Relaxed surfaces of Ga2Ni7O10 (P21/m)

Miller indices refer to the conventional cell with roughly a = 8.8 Å, b = 5.9 Å, c = 14.4 Å, beta = 105.8°. A slab's termination, or an adsorbate's site, needn't be the most stable one. Unless it was free, the lattice is the bulk crystal's, which may come from another functional.

A (10-1) slab (16 Ga, 56 Ni and 80 O atoms, net moment 8 μB), relaxed in r2SCAN+U with the first 73 atoms held:
152
Lattice="5.8907 0 0 -0.0016 14.7051 0 0 0 28.8335" pbc="T T F"
Ni 1.482 1.358 11.169
Ni 4.427 1.46 11.175
O 0.027 2.924 11.179
O 2.937 2.924 11.178
Ni 1.482 4.397 11.186
Ni 4.428 4.382 11.191
O 2.985 5.916 11.176
O 5.87 5.916 11.176
Ga 4.429 7.335 11.174
Ni 1.483 7.427 11.186
O 3.075 8.749 11.154
O 5.781 8.749 11.151
O 3.045 11.75 11.186
O 5.808 11.751 11.186
O 3.061 14.681 11.164
O 5.79 14.682 11.163
O 4.429 10.285 13.037
O 4.43 7.33 13.106
O 1.485 4.395 13.245
O 4.428 13.176 13.166
Ni 0.027 14.638 13.211
Ni 2.94 14.639 13.214
O 1.484 1.426 13.251
O 4.43 1.43 13.285
Ni 0.012 2.912 13.265
Ni 2.957 2.912 13.265
O 4.43 4.398 13.279
Ni 2.972 5.891 13.317
Ni 5.885 5.891 13.319
Ni 2.993 8.832 13.276
Ni 5.867 8.831 13.276
Ni 0.045 11.699 13.255
Ni 2.919 11.698 13.254
O 1.485 7.354 13.365
O 1.483 13.199 13.424
O 1.483 10.245 13.493
Ni 1.487 1.442 15.34
Ni 4.432 1.428 15.345
O 0.105 8.778 15.344
O 2.867 8.779 15.344
Ni 4.429 13.103 15.344
O 2.977 2.9 15.353
O 5.887 2.901 15.352
Ni 1.487 4.365 15.356
Ni 4.433 4.466 15.362
O 0.123 5.848 15.367
O 2.851 5.848 15.367
Ga 1.487 7.313 15.421
Ga 1.485 10.235 15.428
O 0.132 11.781 15.379
O 2.837 11.781 15.377
Ga 1.484 13.194 15.357
O 0.042 14.614 15.354
O 2.927 14.613 15.354
Ga 4.432 8.768 16.385
O 1.489 1.432 17.437
O 4.434 1.432 17.444
Ni 0.028 2.908 17.427
Ni 2.952 2.907 17.428
Ni 0.029 5.898 17.43
Ni 2.95 5.897 17.43
O 1.489 7.303 17.373
O 1.487 10.288 17.361
O 1.485 13.203 17.396
O 4.431 13.192 17.406
O 1.489 4.377 17.474
O 4.435 4.366 17.485
O 4.434 7.282 17.52
O 4.431 10.266 17.508
Ni 0.001 11.671 17.451
Ni 2.97 11.672 17.451
Ni 0.002 14.661 17.454
Ni 2.969 14.662 17.452
O 0.182 0.049 7.005
O 2.772 0.05 7.004
Ni 4.42 1.305 7.018
O 0.056 2.839 6.984
O 2.895 2.84 6.985
Ni 1.47 4.415 7.021
Ni 4.415 4.415 7.024
O 2.968 5.844 7.003
O 5.866 5.844 7.002
Ni 1.471 7.323 7.037
Ni 4.416 7.501 7.028
O 0.142 8.79 7.037
O 2.805 8.788 7.036
O 0.172 11.752 6.978
O 2.785 11.752 6.978
Ga 1.475 1.46 7.108
Ga 1.477 10.263 7.157
Ga 1.478 13.181 7.168
Ga 4.423 11.73 7.936
O 4.426 1.441 9.043
O 1.479 1.463 9.092
Ni 2.963 2.917 9.096
Ni 5.884 2.916 9.098
O 1.481 4.382 9.082
O 4.426 4.377 9.077
Ni 0.017 5.87 9.061
Ni 2.946 5.869 9.063
O 1.481 7.32 9.133
O 4.427 7.322 9.121
Ni 0.017 8.858 9.078
Ni 2.944 8.858 9.078
O 1.481 10.252 9.083
O 4.425 10.262 9.14
O 4.423 13.22 9.122
O 1.479 13.267 9.075
Ni 2.966 14.627 9.104
Ni 5.88 14.627 9.105
Ga 1.481 11.758 10.167
Ga 4.427 10.298 11.086
Ga 4.425 13.209 11.093
Ga 1.49 8.801 18.487
Ni 1.49 1.424 19.54
Ni 4.435 1.413 19.546
O 3.006 2.963 19.528
O 5.865 2.962 19.526
Ni 1.491 4.457 19.528
O 3.096 5.793 19.51
O 5.777 5.793 19.507
Ga 4.436 7.352 19.465
O 3.048 8.78 19.53
O 5.822 8.781 19.529
Ga 4.434 10.272 19.474
O 3.059 11.724 19.506
O 5.808 11.726 19.504
Ni 1.487 13.102 19.524
Ni 4.432 13.199 19.543
O 0.034 14.676 19.526
O 2.942 14.677 19.525
Ga 4.436 4.378 19.551
O 4.438 7.332 21.434
O 4.438 10.223 21.446
O 4.44 4.373 21.53
Ni 0.069 11.665 21.545
Ni 2.922 11.666 21.55
O 1.496 1.441 21.6
O 4.442 1.438 21.609
Ni 0.036 2.902 21.6
Ni 2.958 2.901 21.602
O 1.495 4.389 21.585
Ni 0.082 5.926 21.552
Ni 2.907 5.927 21.556
Ni 0.122 8.801 21.561
Ni 2.863 8.801 21.563
O 1.495 13.183 21.571
O 4.44 13.187 21.619
Ni 0.021 14.631 21.589
Ni 2.974 14.63 21.587
O 1.493 7.314 21.861
O 1.493 10.257 21.869

A (001) slab (8 Ga, 28 Ni and 40 O atoms, net moment 4 μB), relaxed in r2SCAN+U:
76
Lattice="5.8907 0 0 0.0083 8.8593 0 0 0 27.7249" pbc="T T F"
O 4.423 4.11 7.019
O 0.033 6.803 7.684
O 2.922 6.803 7.683
Ga 4.422 2.498 7.809
Ga 4.423 7.722 7.935
O 4.419 0.683 8.176
Ni 3.058 4.926 8.274
Ni 5.786 4.927 8.274
O 1.473 0.405 8.447
Ga 1.478 7.454 8.753
O 3.045 2.969 9.094
O 5.797 2.967 9.095
O 1.477 5.436 9.564
Ni 0.061 0.945 9.658
Ni 2.888 0.946 9.656
O 4.422 5.253 9.767
Ni 1.476 3.435 10.331
O 0.052 7.869 10.374
O 2.909 7.869 10.375
Ga 4.421 3.437 10.467
Ni 2.949 5.952 11.02
Ni 5.892 5.953 11.02
O 1.474 1.509 11.112
O 4.42 1.542 11.067
O 2.974 3.927 11.744
O 5.868 3.926 11.745
Ni 4.426 8.337 11.692
Ni 1.48 8.356 11.741
Ni 0.015 1.945 12.484
Ni 2.936 1.946 12.483
O 1.478 6.376 12.454
O 4.423 6.392 12.461
Ni 1.475 4.441 13.174
Ni 4.421 4.453 13.192
O 2.965 8.849 13.165
O 5.885 8.849 13.165
O 1.474 2.457 13.869
O 4.419 2.457 13.856
Ni 2.95 6.886 13.862
Ni 5.896 6.886 13.862
Ni 1.472 0.46 14.533
Ni 4.417 0.473 14.551
O 0.015 4.924 14.56
O 2.936 4.924 14.56
Ni 2.956 2.968 15.241
Ni 5.878 2.969 15.241
O 1.478 7.381 15.264
O 4.423 7.397 15.271
O 0.024 0.987 15.98
O 2.919 0.987 15.981
Ni 1.475 5.436 16.032
Ni 4.42 5.417 15.984
O 4.418 3.405 16.613
O 1.472 3.372 16.658
Ni 0.009 7.82 16.705
Ni 2.951 7.821 16.705
Ga 1.471 1.477 17.258
O 2.991 5.904 17.35
Ni 4.416 1.478 17.394
O 5.848 5.904 17.351
O 1.479 8.52 17.958
Ni 3.004 3.968 18.069
Ni 5.831 3.969 18.066
O 4.423 8.337 18.16
O 0.096 1.947 18.63
O 2.847 1.945 18.631
Ga 4.422 6.319 18.971
O 4.419 4.508 19.277
O 1.473 4.23 19.548
Ni 0.114 8.846 19.451
Ni 2.842 8.846 19.451
Ga 1.477 6.051 19.79
Ga 1.471 2.416 19.916
O 2.978 6.97 20.042
O 5.867 6.97 20.041
O 1.47 0.804 20.706

A (011) slab (16 Ga, 56 Ni and 80 O atoms, net moment 8 μB), relaxed in r2SCAN+U with the first 64 atoms held:
152
Lattice="8.8593 0 0 -3.9512 15.061 0 0 0 25.8804" pbc="T T F"
O 6.368 6.827 10.764
O 0.994 10.635 10.814
O 4.475 14.332 10.752
O 2.943 3.07 10.899
Ni 0.952 3.665 11.009
Ni 4.426 7.459 11.032
Ni -1.034 11.277 11.074
O -0.976 4.38 11.207
O -2.979 11.919 11.209
O 4.207 0.629 11.331
O 2.449 8.108 11.309
Ga 7.869 0.915 11.452
Ga 2.379 1.215 11.58
Ni 5.937 4.925 11.573
Ni 0.47 8.744 11.579
Ni 3.953 12.559 11.585
O 0.576 1.855 11.852
O 3.911 5.555 11.857
O -1.494 9.4 11.857
O 1.964 13.049 11.938
Ni 1.95 6.258 12.113
Ni 5.426 10.1 12.154
Ni -0.011 13.807 12.168
O -1.978 14.447 12.302
O 5.259 3.171 12.411
O -0.004 6.892 12.411
O 3.391 10.666 12.394
Ga 3.436 3.76 12.662
Ni -1.976 7.53 12.663
Ga 1.472 11.301 12.664
O 1.517 4.395 12.933
O 4.912 8.169 12.915
O -0.351 11.89 12.915
O 6.886 0.614 13.024
Ni 4.919 1.254 13.159
Ni -0.518 4.961 13.173
Ni 2.958 8.803 13.213
O 2.944 2.012 13.389
O 6.402 5.661 13.469
O 0.997 9.506 13.469
O 4.332 13.206 13.474
Ni 0.955 2.502 13.741
Ni 4.438 6.317 13.748
Ga 2.529 13.846 13.746
Ni -1.029 10.136 13.754
Ga -2.961 14.146 13.875
O 2.459 6.953 14.018
O 0.701 14.432 13.996
O 7.887 3.142 14.117
O 5.884 10.681 14.119
Ni 5.942 3.784 14.253
Ni 0.482 7.602 14.294
Ni 3.956 11.396 14.317
O 1.965 11.991 14.428
O 3.914 4.426 14.512
O 0.433 0.729 14.575
O -1.46 8.234 14.562
Ga 7.449 1.321 14.826
Ni 1.951 5.097 14.843
Ni 5.4 8.858 14.826
Ni -0.008 12.683 14.813
O 5.497 1.918 15.079
O -0.003 5.753 15.09
O 3.407 9.519 15.107
O 4.969 5.391 6.975
Ga 3.263 5.827 7.381
O 1.51 6.518 7.496
O 6.721 2.842 7.731
Ni 4.817 3.496 7.811
Ni -0.645 7.194 7.869
O 8.201 0.369 8.011
O 2.86 4.159 8.107
O 6.367 7.933 8.101
Ga 6.433 1.102 8.418
Ni 0.967 4.766 8.354
Ni 4.429 8.552 8.397
Ni -1.223 12.323 8.519
O 4.598 1.606 8.607
O -0.978 5.426 8.636
O 2.506 9.218 8.649
Ni 5.845 6.078 8.705
Ga 0.646 1.287 8.815
O -2.989 13 8.76
Ni 3.897 13.698 8.887
O 1.926 14.286 8.876
Ni 0.654 9.876 8.954
O 0.373 3.029 9.141
O 3.888 6.762 9.097
O -1.255 10.547 9.109
Ga 7.34 3.634 9.344
Ni 1.945 7.399 9.359
Ni 5.324 11.223 9.44
Ni 0.087 15.015 9.415
O -0.006 8.065 9.566
O 1.971 0.437 9.739
O 5.434 4.251 9.687
O 3.426 11.906 9.703
Ni -1.97 8.689 9.893
Ni 3.396 4.82 9.96
Ni 1.57 12.639 9.985
O 4.943 9.386 10.142
O -0.523 13.167 10.147
O 6.884 1.811 10.201
O 1.464 5.535 10.216
Ni 2.969 9.986 10.45
Ni 4.905 2.39 10.526
Ni -0.516 6.19 10.508
Ga -2.56 13.74 10.561
O -1.997 13.215 15.102
Ni 6.926 6.389 15.379
Ni 3.405 2.496 15.464
Ni 1.49 10.196 15.459
O 4.94 7.005 15.595
O -0.538 10.834 15.595
O 2.909 14.578 15.561
O 1.488 3.174 15.703
Ni 4.794 0.056 15.906
Ni 2.98 7.668 15.925
Ni -0.48 3.876 16.005
Ga -2.464 11.4 16.032
O 6.413 4.508 16.242
O 1.013 8.313 16.173
O 4.475 11.996 16.206
O 2.916 0.682 16.401
Ni 0.931 1.327 16.465
Ni 4.478 5.162 16.545
Ga 4.202 13.74 16.541
O 7.767 2.003 16.591
Ni -0.995 8.971 16.562
O 5.875 9.645 16.646
O 0.324 13.423 16.696
O 2.516 5.788 16.752
Ni 5.873 2.712 16.901
Ga -1.536 13.962 16.891
Ni 3.899 10.22 17.018
O 3.959 3.326 17.186
Ni 0.542 6.488 17.16
O -1.452 7.101 17.207
O -3.342 14.651 17.312
O 1.98 10.662 17.393
Ni 1.996 4.012 17.469
Ni 5.507 7.777 17.486
Ni 0.067 11.544 17.513
O -1.809 12.242 17.595
O 3.599 8.419 17.718
O 0.066 4.643 17.781
Ni 7.005 5.373 18.029
Ga 1.342 9.007 18.113
O -0.328 9.786 18.242
O 5.082 6.009 18.301
Ni 3.204 6.689 18.542
O 1.418 7.325 18.823

A (011) slab (16 Ga, 56 Ni and 80 O atoms, net moment 8 μB), relaxed in r2SCAN+U with the first 64 atoms held:
152
Lattice="8.8593 0 0 -3.9512 15.061 0 0 0 25.8804" pbc="T T F"
O 6.368 6.827 10.764
O 0.994 10.635 10.814
O 4.475 14.332 10.752
O 2.943 3.07 10.899
Ni 0.952 3.665 11.009
Ni 4.426 7.459 11.032
Ni -1.034 11.277 11.074
O -0.976 4.38 11.207
O -2.979 11.919 11.209
O 4.207 0.629 11.331
O 2.449 8.108 11.309
Ga 7.869 0.915 11.452
Ga 2.379 1.215 11.58
Ni 5.937 4.925 11.573
Ni 0.47 8.744 11.579
Ni 3.953 12.559 11.585
O 0.576 1.855 11.852
O 3.911 5.555 11.857
O -1.494 9.4 11.857
O 1.964 13.049 11.938
Ni 1.95 6.258 12.113
Ni 5.426 10.1 12.154
Ni -0.011 13.807 12.168
O -1.978 14.447 12.302
O 5.259 3.171 12.411
O -0.004 6.892 12.411
O 3.391 10.666 12.394
Ga 3.436 3.76 12.662
Ni -1.976 7.53 12.663
Ga 1.472 11.301 12.664
O 1.517 4.395 12.933
O 4.912 8.169 12.915
O -0.351 11.89 12.915
O 6.886 0.614 13.024
Ni 4.919 1.254 13.159
Ni -0.518 4.961 13.173
Ni 2.958 8.803 13.213
O 2.944 2.012 13.389
O 6.402 5.661 13.469
O 0.997 9.506 13.469
O 4.332 13.206 13.474
Ni 0.955 2.502 13.741
Ni 4.438 6.317 13.748
Ga 2.529 13.846 13.746
Ni -1.029 10.136 13.754
Ga -2.961 14.146 13.875
O 2.459 6.953 14.018
O 0.701 14.432 13.996
O 7.887 3.142 14.117
O 5.884 10.681 14.119
Ni 5.942 3.784 14.253
Ni 0.482 7.602 14.294
Ni 3.956 11.396 14.317
O 1.965 11.991 14.428
O 3.914 4.426 14.512
O 0.433 0.729 14.575
O -1.46 8.234 14.562
Ga 7.449 1.321 14.826
Ni 1.951 5.097 14.843
Ni 5.4 8.858 14.826
Ni -0.008 12.683 14.813
O 5.497 1.918 15.079
O -0.003 5.753 15.09
O 3.407 9.519 15.107
O 4.966 5.384 6.978
Ga 3.261 5.827 7.381
O 1.509 6.516 7.496
O 6.718 2.834 7.732
Ni 4.815 3.491 7.812
Ni -0.647 7.2 7.873
O 8.207 0.365 8.015
O 2.858 4.159 8.11
O 6.36 7.93 8.1
Ga 6.434 1.091 8.421
Ni 0.966 4.767 8.355
Ni 4.416 8.561 8.4
Ni -1.144 12.311 8.523
O 4.597 1.605 8.614
O -0.979 5.425 8.634
O 2.495 9.224 8.645
Ni 5.842 6.079 8.701
Ga 0.651 1.285 8.812
O -2.956 12.994 8.755
Ni 0.623 9.93 8.934
Ni 3.905 13.687 8.886
O 1.933 14.292 8.881
O 0.372 3.029 9.144
O 3.885 6.764 9.098
O -1.307 10.541 9.138
Ga 7.339 3.631 9.338
Ni 1.939 7.414 9.351
Ni 5.355 11.219 9.429
Ni 0.097 15.007 9.419
O -0.006 8.067 9.57
O 1.976 0.444 9.744
O 5.434 4.251 9.691
O 3.439 11.9 9.708
Ni -1.973 8.686 9.89
Ni 1.552 12.594 9.948
Ni 3.395 4.822 9.957
O 6.883 1.815 10.206
O 1.464 5.536 10.221
O 4.938 9.38 10.153
O -0.524 13.172 10.177
Ni 2.967 9.992 10.436
Ni 4.905 2.388 10.52
Ni -0.516 6.191 10.501
Ga -2.554 13.735 10.541
O -2.001 13.212 15.115
Ni 6.923 6.389 15.374
Ni 1.489 10.199 15.433
Ni 3.407 2.497 15.456
O 4.933 7.011 15.605
O -0.539 10.831 15.599
O 2.904 14.577 15.571
O 1.487 3.169 15.712
Ni 4.802 0.049 15.902
Ni 2.974 7.668 15.914
Ni -0.482 3.874 16.003
Ga -2.463 11.397 16.011
O 1.008 8.322 16.178
O 4.485 11.999 16.217
O 6.41 4.512 16.25
O 2.928 0.67 16.407
Ni 0.936 1.32 16.463
Ni 4.472 5.163 16.542
Ga 4.205 13.746 16.536
O 7.769 1.998 16.594
Ni -1 8.973 16.552
O 5.868 9.646 16.654
O 0.329 13.398 16.709
O 2.51 5.794 16.757
Ni 5.871 2.712 16.899
Ga -1.53 13.957 16.891
Ni 3.893 10.234 17.003
O 3.956 3.327 17.185
Ni 0.531 6.487 17.154
O -1.464 7.113 17.209
O -3.33 14.637 17.319
O 1.945 10.696 17.376
Ni 1.993 4.013 17.467
Ni 5.488 7.785 17.483
Ni 0.08 11.544 17.49
O -1.771 12.215 17.594
O 3.553 8.447 17.721
O 0.057 4.647 17.782
Ni 6.997 5.381 18.026
Ga 1.367 9.005 18.086
O -0.313 9.819 18.224
O 5.066 6.026 18.301
Ni 3.187 6.696 18.537
O 1.396 7.332 18.824

A (10-2) slab (16 Ga, 56 Ni and 80 O atoms, net moment 8 μB), relaxed in r2SCAN+U:
152
Lattice="5.8907 0 0 -0.0099 19.5394 0 0 0 26.573" pbc="T T F"
O 2.908 2.042 7.084
O 1.462 6.86 7.109
O 1.483 11.378 7.178
O 1.482 16.584 7.235
Ni 1.556 3.219 7.69
Ni 4.3 3.166 7.676
Ni 0.104 8.032 7.679
Ni 2.827 8.021 7.688
Ni 0.068 17.743 7.731
Ni 2.861 17.791 7.729
Ga 1.477 12.942 7.97
O 5.845 4.296 8.232
O 4.412 9.107 8.222
O 4.436 18.922 8.212
O 0.107 14.193 8.27
O 2.85 14.191 8.27
O 2.969 4.467 8.374
O 1.43 19.084 8.394
O 1.467 9.202 8.494
Ni 2.946 0.904 8.708
Ni 1.464 5.79 8.778
Ni 0.138 10.676 8.791
Ni 2.809 10.674 8.785
Ga 1.483 15.496 8.809
Ni 5.861 0.806 8.911
Ni 4.433 5.686 8.957
Ga 4.424 13.728 9.162
O 4.42 11.856 9.411
O 4.443 2.134 9.479
O 1.428 2.165 9.484
O 3.016 7.068 9.538
O 5.825 7.058 9.528
O 1.474 11.967 9.647
O 0.123 16.917 9.583
O 2.834 16.921 9.567
Ni 0 3.524 10.139
Ga 4.416 8.427 10.097
Ni 4.413 18.104 10.126
Ni 2.931 3.538 10.176
Ga 1.484 18.182 10.193
Ni 1.472 8.468 10.285
O 3.084 9.71 10.702
O 5.751 9.708 10.698
O 1.479 14.733 10.693
O 2.901 19.471 10.745
O 4.421 4.839 10.817
O 1.46 4.866 10.752
O 4.421 14.603 10.829
O 0.03 19.472 10.764
Ga 1.475 12.921 11.201
Ga 4.418 11.114 11.267
Ni 1.48 1.317 11.394
Ni 4.409 1.298 11.393
Ni -0.007 15.889 11.373
Ni 2.96 15.89 11.376
Ni 2.959 6.197 11.457
Ni 5.873 6.195 11.464
O 4.42 7.589 11.873
O 2.965 2.617 12.02
O 5.868 2.616 12.023
O 1.473 17.323 11.999
O 4.419 17.295 12.017
O 1.475 7.488 12.126
O 3.065 12.414 12.055
O 5.776 12.413 12.055
Ga 4.421 13.751 12.595
Ni 1.47 3.957 12.652
Ni 4.422 4.043 12.718
Ni 2.986 8.884 12.681
Ni 5.855 8.884 12.681
Ni 2.958 18.603 12.672
Ni 5.875 18.599 12.684
O 4.421 10.297 13.067
O 1.481 0.402 13.286
O 4.425 0.403 13.287
O 0.105 5.282 13.307
O 2.841 5.279 13.302
O 3.055 15.065 13.271
O 5.791 15.063 13.266
O 1.475 10.048 13.506
Ni 0.021 1.746 13.889
Ni 2.938 1.741 13.901
Ni 0.041 11.461 13.892
Ni 2.91 11.46 13.892
Ni 1.474 16.302 13.855
Ni 4.426 16.388 13.921
Ga 1.475 6.594 13.978
O 4.421 12.857 14.447
O 0.12 7.931 14.518
O 2.831 7.93 14.518
O 1.477 3.05 14.556
O 4.423 3.022 14.574
O 0.028 17.729 14.55
O 2.931 17.727 14.553
O 1.476 12.755 14.7
Ni 0.023 14.15 15.109
Ni 2.937 14.148 15.116
Ni 0.012 4.456 15.2
Ni 2.936 4.455 15.197
Ni 1.487 19.047 15.18
Ni 4.416 19.027 15.179
Ga 1.478 9.23 15.306
Ga 4.421 7.423 15.372
O 1.475 5.742 15.744
O 2.995 0.874 15.828
O 5.866 0.873 15.808
O 1.475 15.505 15.756
O 4.436 15.479 15.821
O 4.417 5.612 15.88
O 0.145 10.636 15.875
O 2.812 10.634 15.871
Ni 4.424 11.876 16.288
Ni 1.483 2.241 16.447
Ga 4.412 2.162 16.38
Ni 0.005 16.821 16.434
Ni 2.965 16.807 16.397
Ga 1.48 11.918 16.476
O 4.422 8.377 16.926
O 3.062 3.424 17.006
O 5.773 3.428 16.99
O 0.071 13.287 17.045
O 2.88 13.276 17.035
O 1.453 18.211 17.094
O 4.468 18.18 17.089
O 1.476 8.489 17.162
Ga 1.472 6.617 17.411
Ni 1.463 14.659 17.616
Ni 0.045 0 17.662
Ga 4.413 4.848 17.764
Ni 3.087 9.67 17.788
Ni 5.758 9.669 17.782
Ni 4.432 14.555 17.795
Ni 2.95 19.441 17.865
O 4.429 11.142 18.079
O 4.466 1.261 18.179
O 2.927 15.877 18.199
O 3.046 6.154 18.303
O 5.789 6.151 18.303
O 0.05 16.048 18.341
O 1.46 1.423 18.361
O 1.484 11.238 18.351
Ga 4.419 7.403 18.603
Ni 3.035 2.554 18.844
Ni 5.828 2.602 18.842
Ni 3.069 12.324 18.885
Ni 5.792 12.312 18.894
Ni 4.34 17.126 18.882
Ni 1.596 17.179 18.897
O 4.414 3.761 19.338
O 4.413 8.967 19.395
O 4.434 13.485 19.464
O 2.988 18.303 19.489
